Relaxed surfaces of Li3Ti2V3O10 (P-1)

Miller indices refer to the conventional cell with roughly a = 5.1 Å, b = 5.2 Å, c = 7.8 Å, alpha = 73.6°, beta = 73.3°, gamma = 77.4°. A slab's termination, or an adsorbate's site, needn't be the most stable one. Unless it was free, the lattice is the bulk crystal's, which may come from another functional.

A (11-2) slab (24 Li, 80 O, 16 Ti and 24 V atoms), relaxed in r2SCAN+U with the first 72 atoms held:
144
Lattice="0.2691 12.9223 0 -12.9323 0 0 0 0 21.7849" pbc="T T F"
O -9.231 1.243 8.313
O -2.765 1.243 8.313
O -7.718 3.801 8.282
O -1.252 3.801 8.282
O -12.627 12.808 8.349
O -6.161 12.808 8.349
O -11.516 9.038 8.367
O -5.049 9.038 8.367
Li -7.252 1.786 8.55
Li -0.786 1.786 8.55
Ti -8.456 5.602 8.523
Ti -1.99 5.602 8.523
V -12.227 10.897 8.538
V -5.76 10.897 8.538
O -10.25 11.507 8.463
O -3.784 11.507 8.463
Ti -10.958 0.55 8.579
Ti -4.492 0.55 8.579
Li -9.707 3.076 8.551
Li -3.241 3.076 8.551
Li -12.162 4.366 8.552
Li -5.696 4.366 8.552
O -8.895 7.567 8.639
O -2.429 7.567 8.639
V -6.919 8.177 8.564
V -0.453 8.177 8.564
V -9.573 9.537 8.551
V -3.106 9.537 8.551
O -7.63 10.036 8.735
O -1.164 10.036 8.735
O -11.696 2.351 8.82
O -5.23 2.351 8.82
O -10.183 4.909 8.79
O -3.717 4.909 8.79
O -6.518 6.266 8.753
O -0.052 6.266 8.753
O -11.044 0.519 10.464
O -4.578 0.519 10.464
O -8.375 5.756 10.549
O -1.909 5.756 10.549
O -9.486 9.526 10.531
O -3.02 9.526 10.531
O -12.287 10.883 10.495
O -5.821 10.883 10.495
O -7.11 8.225 10.645
O -0.643 8.225 10.645
Li -9.021 1.084 10.735
Li -2.555 1.084 10.735
Ti -11.781 2.32 10.706
Ti -5.315 2.32 10.706
V -10.244 4.895 10.746
V -3.778 4.895 10.746
V -6.432 6.255 10.733
V 0.034 6.255 10.733
V -9.086 7.615 10.72
V -2.62 7.615 10.72
Li -10.309 11.426 10.732
Li -3.843 11.426 10.732
Li -6.297 12.716 10.733
Li 0.169 12.716 10.733
O -12.22 4.284 10.822
O -5.754 4.284 10.822
Ti -7.549 10.19 10.761
Ti -1.082 10.19 10.761
O -9.844 2.984 10.935
O -3.378 2.984 10.935
O -10.955 6.754 10.918
O -4.489 6.754 10.918
O -7.043 1.627 10.972
O -0.577 1.627 10.972
O -8.286 11.991 11.002
O -1.82 11.991 11.002
O -9.293 3.084 5.831
O -2.825 3.085 5.828
O -10.933 7.382 5.856
O -4.466 7.38 5.859
Li -10.482 4.581 5.974
Li -4.022 4.572 5.965
O -8.252 12.42 5.973
O -1.787 12.421 5.974
O -12.389 4.455 6.145
O -5.924 4.455 6.145
Li -12.669 6.332 6.337
Li -6.214 6.331 6.344
V -9.145 1.309 6.393
V -2.678 1.31 6.393
O -7.161 1.786 6.411
O -0.694 1.785 6.413
Ti -7.532 3.76 6.45
Ti -1.066 3.764 6.449
Li -8.958 7.566 6.37
Li -2.495 7.555 6.37
Ti -11.609 8.863 6.429
Ti -5.142 8.861 6.428
O -11.958 10.952 6.398
O -5.492 10.955 6.397
V -6.333 12.874 6.386
V 0.134 12.877 6.387
O -11.056 0.421 6.519
O -4.589 0.422 6.519
V -9.921 11.514 6.46
V -3.455 11.514 6.46
O -8.396 5.593 6.644
O -1.931 5.59 6.642
O -6.885 8.211 6.643
O -0.417 8.209 6.643
O -9.668 9.643 6.593
O -3.207 9.642 6.592
O -9.12 7.581 12.641
O -2.655 7.581 12.641
O -7.604 10.201 12.642
O -1.139 10.201 12.641
O -12.8 6.149 12.691
O -6.334 6.149 12.692
O -11.685 2.448 12.766
O -5.219 2.448 12.766
V -12.551 4.278 12.824
V -6.085 4.278 12.824
Ti -8.472 12.03 12.836
Ti -2.007 12.03 12.835
O -9.113 1.083 12.872
O -2.647 1.084 12.873
V -7.128 1.56 12.893
V -0.663 1.561 12.891
V -9.672 2.917 12.898
V -3.206 2.917 12.898
O -10.514 4.84 12.888
O -4.047 4.839 12.886
Ti -10.86 6.93 12.857
Ti -4.394 6.929 12.856
Li -7.043 8.23 12.914
Li -0.575 8.234 12.915
Li -3.332 9.459 12.95
Li -9.798 9.458 12.954
O -10.079 11.336 13.144
O -3.614 11.336 13.141
O -7.753 3.371 13.311
O -1.287 3.371 13.311
Li -11.986 11.219 13.317
Li -5.524 11.21 13.315
O -11.538 8.41 13.431
O -5.071 8.411 13.427
O -6.714 12.708 13.457
O -0.247 12.709 13.456

A (11-2) slab with CO added as an adsorbate (1 C, 24 Li, 81 O, 16 Ti and 24 V atoms), relaxed in r2SCAN+U with the first 36 atoms held:
146
Lattice="0.2691 12.9223 0 -12.9323 0 0 0 0 21.7849" pbc="T T F"
O -9.293 3.084 5.831
O -2.825 3.085 5.828
O -10.933 7.382 5.856
O -4.466 7.38 5.859
Li -10.482 4.581 5.974
Li -4.022 4.572 5.965
O -8.252 12.42 5.973
O -1.787 12.421 5.974
O -12.389 4.455 6.145
O -5.924 4.455 6.144
Li -12.669 6.332 6.337
Li -6.214 6.331 6.344
V -9.145 1.309 6.393
V -2.678 1.31 6.393
O -7.161 1.786 6.411
O -0.694 1.785 6.413
Ti -7.532 3.76 6.45
Ti -1.066 3.764 6.449
Li -8.958 7.566 6.37
Li -2.495 7.555 6.37
Ti -11.609 8.863 6.429
Ti -5.142 8.861 6.428
O -11.958 10.952 6.398
O -5.492 10.955 6.397
V -6.333 12.874 6.386
V 0.134 12.877 6.387
O -11.056 0.421 6.519
O -4.589 0.422 6.519
V -9.921 11.514 6.46
V -3.455 11.514 6.46
O -8.396 5.593 6.644
O -1.931 5.59 6.642
O -6.885 8.211 6.643
O -0.417 8.209 6.643
O -9.668 9.643 6.592
O -3.207 9.642 6.592
O -9.233 1.285 8.304
O -2.766 1.286 8.304
O -7.698 3.796 8.307
O -1.232 3.797 8.307
O -11.498 9.016 8.345
O -5.033 9.015 8.343
O -10.225 11.526 8.448
O -3.758 11.526 8.447
O -12.627 12.805 8.364
O -6.157 12.807 8.366
Li -7.204 1.817 8.477
Li -0.743 1.815 8.477
Li -12.108 4.38 8.474
Li -5.647 4.384 8.475
Ti -8.49 5.611 8.478
Ti -2.011 5.612 8.479
V -12.207 10.895 8.516
V -5.741 10.895 8.515
Ti -10.964 0.568 8.559
Ti -4.495 0.567 8.564
O -2.44 7.557 8.643
V -6.945 8.18 8.562
V -0.477 8.182 8.561
V -9.516 9.555 8.577
V -3.05 9.554 8.57
O -8.909 7.557 8.651
O -7.612 10.048 8.739
O -1.145 10.048 8.735
O -11.719 2.342 8.849
O -6.533 6.268 8.774
O -0.066 6.269 8.782
O -5.243 2.346 8.855
Li -9.536 3.068 8.882
Li -3.078 3.068 8.874
O -10.177 4.878 8.86
O -3.707 4.882 8.865
O -11.02 0.508 10.439
O -4.549 0.512 10.444
O -12.306 10.911 10.44
O -5.831 10.906 10.438
Li -6.506 12.71 10.361
Li -0.049 12.711 10.357
O -3.009 9.519 10.541
O -8.404 5.735 10.585
O -1.934 5.739 10.586
O -9.473 9.517 10.556
Ti -11.773 2.267 10.727
Ti -5.302 2.272 10.734
V -6.498 6.229 10.736
V -0.018 6.233 10.744
O -7.11 8.221 10.683
O -0.644 8.225 10.682
Li -9.055 1.06 10.776
Li -2.59 1.063 10.789
V -10.283 4.888 10.797
V -3.805 4.888 10.786
V -9.082 7.605 10.772
V -2.61 7.615 10.759
O -9.853 2.97 10.906
O -3.382 2.985 10.929
O -12.261 4.251 10.854
O -5.783 4.253 10.853
Ti -7.513 10.168 10.865
Ti -1.058 10.174 10.861
Li -10.39 11.405 10.87
Li -3.924 11.376 10.88
O -7.025 1.549 10.998
O -0.568 1.546 10.995
O -10.984 6.755 10.982
O -4.522 6.768 10.975
O -8.286 11.993 10.975
O -1.834 11.994 10.981
O -6.36 6.13 12.719
O -9.156 7.614 12.695
O -2.676 7.597 12.679
O -7.576 10.229 12.694
O -1.12 10.229 12.691
O -9.126 1.073 12.836
O -2.668 1.08 12.849
O -11.69 2.409 12.777
O -5.217 2.425 12.789
V -12.546 4.254 12.836
V -6.094 4.26 12.837
O -12.802 6.137 12.75
Ti -8.495 12.067 12.822
Ti -2.034 12.063 12.829
V -7.118 1.521 12.91
V -0.654 1.513 12.909
V -9.667 2.913 12.881
V -3.198 2.922 12.904
O -10.509 4.769 12.876
O -4.056 4.825 12.922
Ti -4.423 6.91 12.884
Ti -10.933 6.996 12.921
Li -0.644 8.195 12.941
Li -9.859 9.488 12.881
Li -7.056 8.17 12.983
Li -3.428 9.438 13.026
O -3.648 11.336 13.102
O -10.114 11.358 13.07
O -7.76 3.335 13.312
O -1.284 3.333 13.318
O -11.606 8.523 13.346
Li -12.038 11.23 13.341
Li -5.55 11.303 13.388
O -5.101 8.38 13.494
O -6.797 12.713 13.598
O -0.333 12.696 13.584
C -10.254 6.301 15.063
O -9.779 5.851 15.978

A (11-2) slab with CO added as an adsorbate (1 C, 24 Li, 81 O, 16 Ti and 24 V atoms), relaxed in r2SCAN+U with the first 36 atoms held:
146
Lattice="0.2691 12.9223 0 -12.9323 0 0 0 0 21.7849" pbc="T T F"
O -9.293 3.084 5.831
O -2.825 3.085 5.828
O -10.933 7.382 5.856
O -4.466 7.38 5.859
Li -10.482 4.581 5.974
Li -4.022 4.572 5.965
O -8.252 12.42 5.973
O -1.787 12.421 5.974
O -12.389 4.455 6.145
O -5.924 4.455 6.144
Li -12.669 6.332 6.337
Li -6.214 6.331 6.344
V -9.145 1.309 6.393
V -2.678 1.31 6.393
O -7.161 1.786 6.411
O -0.694 1.785 6.413
Ti -7.532 3.76 6.45
Ti -1.066 3.764 6.449
Li -8.958 7.566 6.37
Li -2.495 7.555 6.37
Ti -11.609 8.863 6.429
Ti -5.142 8.861 6.428
O -11.958 10.952 6.398
O -5.492 10.955 6.397
V -6.333 12.874 6.386
V 0.134 12.877 6.387
O -11.056 0.421 6.519
O -4.589 0.422 6.519
V -9.921 11.514 6.46
V -3.455 11.514 6.46
O -8.396 5.593 6.644
O -1.931 5.59 6.642
O -6.885 8.211 6.643
O -0.417 8.209 6.643
O -9.668 9.643 6.592
O -3.207 9.642 6.592
O -9.234 1.287 8.304
O -2.767 1.284 8.305
O -7.699 3.795 8.308
O -1.232 3.796 8.307
O -11.497 9.016 8.344
O -5.031 9.016 8.344
O -10.223 11.526 8.449
O -3.758 11.525 8.448
O -12.623 12.807 8.367
O -6.159 12.805 8.365
Li -7.207 1.813 8.479
Li -0.739 1.817 8.478
Li -12.109 4.38 8.476
Li -5.648 4.379 8.476
Ti -8.482 5.614 8.478
Ti -2.015 5.614 8.476
V -12.207 10.895 8.518
V -5.741 10.893 8.519
Ti -10.96 0.563 8.567
Ti -4.496 0.564 8.563
O -8.907 7.556 8.648
O -2.439 7.557 8.644
V -6.944 8.183 8.561
V -0.476 8.182 8.56
V -9.512 9.554 8.573
V -3.045 9.555 8.571
O -7.609 10.049 8.74
O -1.142 10.049 8.737
O -6.535 6.268 8.769
O -0.065 6.267 8.771
O -11.712 2.345 8.862
O -5.246 2.342 8.852
Li -9.534 3.064 8.885
Li -3.078 3.065 8.872
O -10.173 4.872 8.872
O -3.71 4.879 8.861
O -11.015 0.511 10.447
O -4.553 0.511 10.445
O -12.301 10.909 10.441
O -5.839 10.911 10.442
Li -6.537 12.707 10.351
Li -0.045 12.71 10.366
O -9.468 9.515 10.547
O -3.001 9.517 10.544
O -8.403 5.733 10.582
O -1.938 5.735 10.578
Ti -11.762 2.274 10.735
Ti -5.309 2.266 10.73
V -6.495 6.23 10.734
V -0.028 6.229 10.733
O -7.106 8.222 10.683
O -0.638 8.222 10.68
Li -9.075 1.082 10.819
Li -2.597 1.055 10.794
O -5.785 4.252 10.844
V -10.267 4.871 10.795
V -3.809 4.884 10.781
V -9.074 7.611 10.77
V -2.607 7.614 10.766
O -3.39 2.98 10.928
O -12.254 4.251 10.86
Ti -7.516 10.162 10.878
Ti -1.049 10.164 10.875
Li -10.386 11.371 10.882
Li -3.924 11.369 10.885
O -0.561 1.548 11.009
O -7.043 1.55 10.983
O -9.864 2.98 10.979
O -10.985 6.755 10.982
O -4.519 6.765 10.975
O -8.303 11.985 10.995
O -1.831 11.988 10.992
O -6.365 6.125 12.708
O 0.093 6.128 12.713
O -9.146 7.587 12.688
O -2.679 7.59 12.683
O -7.559 10.234 12.707
O -1.085 10.234 12.703
O -9.158 1.075 12.842
O -2.683 1.072 12.848
O -11.714 2.419 12.805
O -5.231 2.42 12.778
V -12.59 4.262 12.839
V -6.11 4.253 12.826
Ti -8.5 12.054 12.839
Ti -2.031 12.056 12.838
V -7.161 1.539 12.89
V -0.682 1.526 12.914
V -3.229 2.913 12.905
O -10.543 4.816 12.941
O -4.067 4.817 12.922
Ti -10.891 6.898 12.891
Ti -4.422 6.894 12.888
V -9.748 2.904 13.032
Li -7.057 8.143 13.004
Li -0.598 8.149 12.997
Li -9.899 9.425 13.053
Li -3.443 9.421 13.06
O -10.111 11.326 13.115
O -3.641 11.323 13.111
O -7.765 3.343 13.314
O -1.316 3.338 13.323
Li -12.032 11.293 13.38
Li -5.551 11.332 13.389
O -11.57 8.365 13.508
O -5.101 8.357 13.514
O -6.811 12.732 13.594
O -0.342 12.717 13.604
C -9.9 2.738 15.122
O -9.992 2.638 16.244

A (11-2) slab with CO added as an adsorbate (1 C, 24 Li, 81 O, 16 Ti and 24 V atoms), relaxed in r2SCAN+U with the first 36 atoms held:
146
Lattice="0.2691 12.9223 0 -12.9323 0 0 0 0 21.7849" pbc="T T F"
O -9.293 3.084 5.831
O -2.825 3.085 5.828
O -10.933 7.382 5.856
O -4.466 7.38 5.859
Li -10.482 4.581 5.974
Li -4.022 4.572 5.965
O -8.252 12.42 5.973
O -1.787 12.421 5.974
O -12.389 4.455 6.145
O -5.924 4.455 6.144
Li -12.669 6.332 6.337
Li -6.214 6.331 6.344
V -9.145 1.309 6.393
V -2.678 1.31 6.393
O -7.161 1.786 6.411
O -0.694 1.785 6.413
Ti -7.532 3.76 6.45
Ti -1.066 3.764 6.449
Li -8.958 7.566 6.37
Li -2.495 7.555 6.37
Ti -11.609 8.863 6.429
Ti -5.142 8.861 6.428
O -11.958 10.952 6.398
O -5.492 10.955 6.397
V -6.333 12.874 6.386
V 0.134 12.877 6.387
O -11.056 0.421 6.519
O -4.589 0.422 6.519
V -9.921 11.514 6.46
V -3.455 11.514 6.46
O -8.396 5.593 6.644
O -1.931 5.59 6.642
O -6.885 8.211 6.643
O -0.417 8.209 6.643
O -9.668 9.643 6.592
O -3.207 9.642 6.592
O -9.236 1.286 8.305
O -2.769 1.286 8.305
O -7.702 3.796 8.307
O -1.235 3.795 8.306
O -11.495 9.015 8.344
O -5.03 9.016 8.344
O -10.223 11.527 8.45
O -3.756 11.525 8.448
O -12.623 12.807 8.368
O -6.159 12.804 8.365
Li -7.214 1.812 8.475
Li -0.742 1.812 8.477
Li -12.109 4.389 8.453
Li -5.646 4.383 8.467
Ti -8.484 5.612 8.476
Ti -2.014 5.613 8.477
V -12.205 10.895 8.516
V -5.739 10.893 8.517
Ti -10.964 0.565 8.581
Ti -4.497 0.562 8.562
O -8.906 7.559 8.644
O -2.437 7.555 8.646
V -6.942 8.184 8.56
V -0.471 8.174 8.564
V -9.512 9.557 8.571
V -3.044 9.553 8.572
O -1.138 10.042 8.739
O -7.608 10.051 8.737
O -5.254 2.343 8.849
O -6.534 6.268 8.769
O -0.068 6.26 8.783
O -11.717 2.357 8.855
Li -9.546 3.067 8.871
Li -3.078 3.068 8.871
O -10.181 4.881 8.859
O -3.713 4.881 8.86
O -11.025 0.52 10.447
O -4.555 0.511 10.442
O -12.294 10.903 10.44
O -5.834 10.909 10.44
Li -6.516 12.708 10.358
Li -0.016 12.712 10.375
O -9.466 9.521 10.545
O -2.998 9.515 10.545
O -8.408 5.736 10.577
O -1.942 5.729 10.583
Ti -11.79 2.32 10.726
Ti -5.316 2.27 10.722
V -6.498 6.231 10.732
O -7.104 8.224 10.677
O -0.637 8.214 10.687
Li -2.593 1.046 10.773
Li -9.073 1.056 10.793
O -5.793 4.252 10.848
V -10.28 4.887 10.783
V -3.814 4.885 10.781
V -0.036 6.2 10.756
V -9.071 7.617 10.755
V -2.604 7.612 10.766
O -9.855 2.985 10.927
O -3.396 2.98 10.915
O -12.264 4.242 10.889
Ti -7.514 10.167 10.872
Ti -1.042 10.161 10.871
Li -10.382 11.377 10.879
Li -3.92 11.368 10.885
O -7.037 1.547 10.997
O -0.564 1.554 10.992
O -10.986 6.768 10.971
O -4.521 6.769 10.971
O -8.295 11.989 10.99
O -1.821 11.985 10.984
O -6.365 6.132 12.711
O 0.124 6.118 12.721
O -9.126 7.602 12.677
O -2.672 7.588 12.684
O -7.557 10.233 12.701
O -1.084 10.233 12.701
O -9.133 1.077 12.848
O -2.672 1.071 12.828
O -11.685 2.447 12.809
O -5.229 2.421 12.783
V -6.099 4.265 12.832
Ti -8.489 12.058 12.837
Ti -2.022 12.056 12.828
V -7.122 1.521 12.912
V -0.673 1.537 12.895
V -9.661 2.913 12.9
V -3.224 2.907 12.882
O -10.488 4.835 12.907
O -4.07 4.822 12.914
Ti -10.864 6.914 12.875
Ti -4.42 6.906 12.882
V -12.513 4.27 12.995
Li -7.055 8.153 12.993
Li -0.577 8.169 12.989
Li -9.884 9.437 13.044
Li -3.424 9.428 13.042
O -10.101 11.333 13.113
O -3.635 11.328 13.1
O -7.76 3.334 13.319
O -1.324 3.331 13.284
Li -12.011 11.317 13.385
Li -5.548 11.298 13.383
O -11.554 8.373 13.498
O -5.097 8.374 13.496
O -6.797 12.713 13.601
O -0.331 12.728 13.587
C -12.523 4.411 15.07
O -12.559 4.471 16.201

A (11-2) slab with H2O added as an adsorbate (2 H, 24 Li, 81 O, 16 Ti and 24 V atoms), relaxed in r2SCAN+U with the first 36 atoms held:
147
Lattice="0.2691 12.9223 0 -12.9323 0 0 0 0 21.7849" pbc="T T F"
O -9.293 3.084 5.831
O -2.825 3.085 5.828
O -10.933 7.382 5.856
O -4.466 7.38 5.859
Li -10.482 4.581 5.974
Li -4.022 4.572 5.965
O -8.252 12.42 5.973
O -1.787 12.421 5.974
O -12.389 4.455 6.145
O -5.924 4.455 6.144
Li -12.669 6.332 6.337
Li -6.214 6.331 6.344
V -9.145 1.309 6.393
V -2.678 1.31 6.393
O -7.161 1.786 6.411
O -0.694 1.785 6.413
Ti -7.532 3.76 6.45
Ti -1.066 3.764 6.449
Li -8.958 7.566 6.37
Li -2.495 7.555 6.37
Ti -11.609 8.863 6.429
Ti -5.142 8.861 6.428
O -11.958 10.952 6.398
O -5.492 10.955 6.397
V -6.333 12.874 6.386
V 0.134 12.877 6.387
O -11.056 0.421 6.519
O -4.589 0.422 6.519
V -9.921 11.514 6.46
V -3.455 11.514 6.46
O -8.396 5.593 6.644
O -1.931 5.59 6.642
O -6.885 8.211 6.643
O -0.417 8.209 6.643
O -9.668 9.643 6.592
O -3.207 9.642 6.592
O -9.235 1.286 8.305
O -2.768 1.285 8.305
O -7.7 3.796 8.308
O -1.235 3.795 8.307
O -11.496 9.015 8.344
O -5.03 9.016 8.344
O -10.223 11.527 8.45
O -3.756 11.525 8.449
O -12.624 12.807 8.368
O -6.159 12.805 8.366
Li -7.212 1.812 8.475
Li -0.741 1.813 8.474
Li -12.111 4.383 8.471
Li -5.644 4.381 8.469
Ti -8.482 5.613 8.475
Ti -2.012 5.613 8.478
V -12.204 10.895 8.516
V -5.74 10.894 8.518
Ti -10.965 0.568 8.577
Ti -4.496 0.562 8.563
O -8.905 7.558 8.644
O -2.438 7.555 8.648
V -6.941 8.184 8.56
V -0.473 8.177 8.563
V -9.511 9.557 8.57
V -3.045 9.552 8.572
O -1.14 10.044 8.74
O -7.607 10.05 8.737
O -6.532 6.268 8.77
O -0.069 6.263 8.779
O -5.252 2.343 8.854
O -11.718 2.351 8.858
Li -9.544 3.065 8.873
Li -3.074 3.065 8.875
O -10.178 4.878 8.858
O -3.71 4.877 8.866
O -11.027 0.517 10.447
O -4.554 0.509 10.444
O -12.296 10.905 10.44
O -5.835 10.911 10.441
Li -6.523 12.708 10.356
Li -0.018 12.715 10.374
O -9.464 9.521 10.544
O -3.001 9.514 10.546
O -8.405 5.735 10.578
O -1.939 5.73 10.584
Ti -11.789 2.307 10.734
Ti -5.315 2.267 10.726
V -6.497 6.228 10.732
O -7.101 8.223 10.679
O -0.638 8.218 10.688
Li -2.592 1.05 10.788
Li -9.077 1.056 10.8
V -10.275 4.886 10.781
V -3.81 4.88 10.785
V -0.033 6.215 10.751
V -9.068 7.618 10.757
V -2.605 7.611 10.768
O -9.857 2.983 10.936
O -3.395 2.977 10.93
O -12.257 4.247 10.867
O -5.79 4.25 10.853
Ti -7.514 10.165 10.875
Ti -1.045 10.166 10.867
Li -10.378 11.374 10.876
Li -3.922 11.368 10.88
O -7.038 1.545 10.999
O -0.569 1.555 11.007
O -10.983 6.77 10.971
O -4.52 6.763 10.976
O -8.299 11.988 10.995
O -1.825 11.985 10.989
O -6.365 6.127 12.712
O 0.116 6.145 12.723
O -9.125 7.6 12.678
O -2.673 7.581 12.688
O -7.549 10.233 12.704
O -1.083 10.227 12.7
O -2.676 1.061 12.844
O -11.688 2.43 12.81
O -5.233 2.416 12.789
V -6.106 4.259 12.837
Ti -2.025 12.048 12.834
Ti -8.489 12.057 12.842
O -9.139 1.072 12.853
V -7.131 1.523 12.912
V -0.666 1.523 12.915
V -9.681 2.91 12.912
V -3.234 2.892 12.902
V -12.516 4.278 12.929
O -10.505 4.836 12.91
O -4.068 4.815 12.932
Ti -10.863 6.907 12.876
Ti -4.422 6.895 12.886
Li -7.052 8.149 12.993
Li -0.56 8.173 12.961
Li -3.431 9.42 13.047
Li -9.879 9.428 13.073
O -10.097 11.323 13.126
O -3.636 11.319 13.11
O -7.766 3.332 13.323
O -1.338 3.314 13.357
Li -12.01 11.304 13.38
Li -5.552 11.301 13.38
O -11.545 8.361 13.53
O -5.095 8.36 13.515
O -6.799 12.714 13.606
O -0.334 12.712 13.6
H -0.667 4.063 15.013
O -12.732 4.509 15.098
H -0.002 5.436 15.272

A (11-2) slab with H2O added as an adsorbate (2 H, 24 Li, 81 O, 16 Ti and 24 V atoms), relaxed in r2SCAN+U with the first 36 atoms held:
147
Lattice="0.2691 12.9223 0 -12.9323 0 0 0 0 21.7849" pbc="T T F"
O -9.293 3.084 5.831
O -2.825 3.085 5.828
O -10.933 7.382 5.856
O -4.466 7.38 5.859
Li -10.482 4.581 5.974
Li -4.022 4.572 5.965
O -8.252 12.42 5.973
O -1.787 12.421 5.974
O -12.389 4.455 6.145
O -5.924 4.455 6.144
Li -12.669 6.332 6.337
Li -6.214 6.331 6.344
V -9.145 1.309 6.393
V -2.678 1.31 6.393
O -7.161 1.786 6.411
O -0.694 1.785 6.413
Ti -7.532 3.76 6.45
Ti -1.066 3.764 6.449
Li -8.958 7.566 6.37
Li -2.495 7.555 6.37
Ti -11.609 8.863 6.429
Ti -5.142 8.861 6.428
O -11.958 10.952 6.398
O -5.492 10.955 6.397
V -6.333 12.874 6.386
V 0.134 12.877 6.387
O -11.056 0.421 6.519
O -4.589 0.422 6.519
V -9.921 11.514 6.46
V -3.455 11.514 6.46
O -8.396 5.593 6.644
O -1.931 5.59 6.642
O -6.885 8.211 6.643
O -0.417 8.209 6.643
O -9.668 9.643 6.592
O -3.207 9.642 6.592
O -9.229 1.288 8.302
O -2.772 1.289 8.305
O -7.696 3.794 8.307
O -1.234 3.796 8.308
O -11.497 9.015 8.343
O -5.033 9.017 8.344
Li -5.639 4.384 8.447
O -10.222 11.523 8.45
O -3.76 11.528 8.449
O -12.62 12.806 8.367
O -6.16 12.809 8.368
Li -7.209 1.817 8.46
Li -0.729 1.815 8.485
Li -12.11 4.37 8.496
Ti -8.49 5.605 8.48
Ti -2.008 5.612 8.473
V -12.203 10.896 8.516
V -5.743 10.895 8.52
Ti -10.957 0.57 8.578
Ti -4.497 0.563 8.565
O -8.907 7.551 8.647
O -2.44 7.558 8.641
V -6.944 8.18 8.561
V -0.475 8.182 8.558
V -9.514 9.553 8.571
V -3.048 9.556 8.572
O -7.61 10.045 8.735
O -1.143 10.05 8.734
O -6.532 6.264 8.781
O -0.067 6.264 8.762
O -11.708 2.34 8.866
O -5.259 2.345 8.867
Li -9.56 3.056 8.884
Li -3.067 3.067 8.883
O -10.169 4.865 8.878
O -3.712 4.878 8.862
O -4.543 0.514 10.446
O -12.296 10.905 10.442
O -5.844 10.915 10.442
Li -6.542 12.718 10.359
Li -0.037 12.709 10.363
O -11.014 0.507 10.455
O -9.473 9.516 10.544
O -3.004 9.516 10.546
O -8.402 5.727 10.594
O -1.936 5.736 10.569
Ti -5.309 2.261 10.736
V -6.504 6.232 10.735
V -0.021 6.23 10.728
V -2.598 7.614 10.748
O -7.111 8.218 10.678
O -0.634 8.222 10.668
Li -2.579 1.051 10.777
Ti -11.774 2.267 10.757
V -10.269 4.856 10.815
V -3.796 4.895 10.776
V -9.08 7.61 10.764
Li -9.043 1.129 10.882
O -3.388 2.994 10.933
O -12.264 4.248 10.852
O -5.782 4.26 10.892
Ti -7.527 10.167 10.869
Ti -1.046 10.168 10.863
Li -10.381 11.382 10.87
Li -3.938 11.378 10.895
O -0.576 1.54 10.998
O -9.887 2.968 11.017
O -10.986 6.753 10.974
O -4.517 6.777 10.967
O -8.3 11.99 10.995
O -1.822 11.985 10.978
O -7.008 1.561 11.059
O 0.075 6.141 12.701
O -6.335 6.17 12.745
O -9.15 7.586 12.681
O -2.656 7.598 12.675
O -7.562 10.209 12.694
O -1.127 10.213 12.694
O -2.686 1.06 12.834
O -11.782 2.394 12.805
O -5.199 2.412 12.817
V -12.591 4.27 12.836
Ti -8.501 12.068 12.837
Ti -2.042 12.051 12.823
O -9.033 1.07 12.858
V -0.673 1.503 12.922
V -3.182 2.892 12.901
V -5.941 4.334 12.861
O -10.585 4.827 12.906
O -4.03 4.844 12.933
Ti -10.896 6.893 12.886
Ti -4.417 6.983 12.865
V -6.999 1.431 13.007
Li -0.59 8.135 12.992
Li -7.077 8.179 12.963
Li -9.906 9.423 13.04
Li -3.331 9.463 12.97
V -9.801 2.866 13.119
O -10.106 11.331 13.108
O -3.658 11.33 13.071
O -1.319 3.325 13.333
Li -5.589 11.097 13.34
O -5.084 8.478 13.414
Li -12.021 11.298 13.391
O -7.614 3.352 13.53
O -11.574 8.366 13.5
O -6.766 12.633 13.617
O -0.359 12.692 13.614
H -7.904 3.479 14.451
O -9.714 2.968 14.983
H -10.398 2.56 15.517
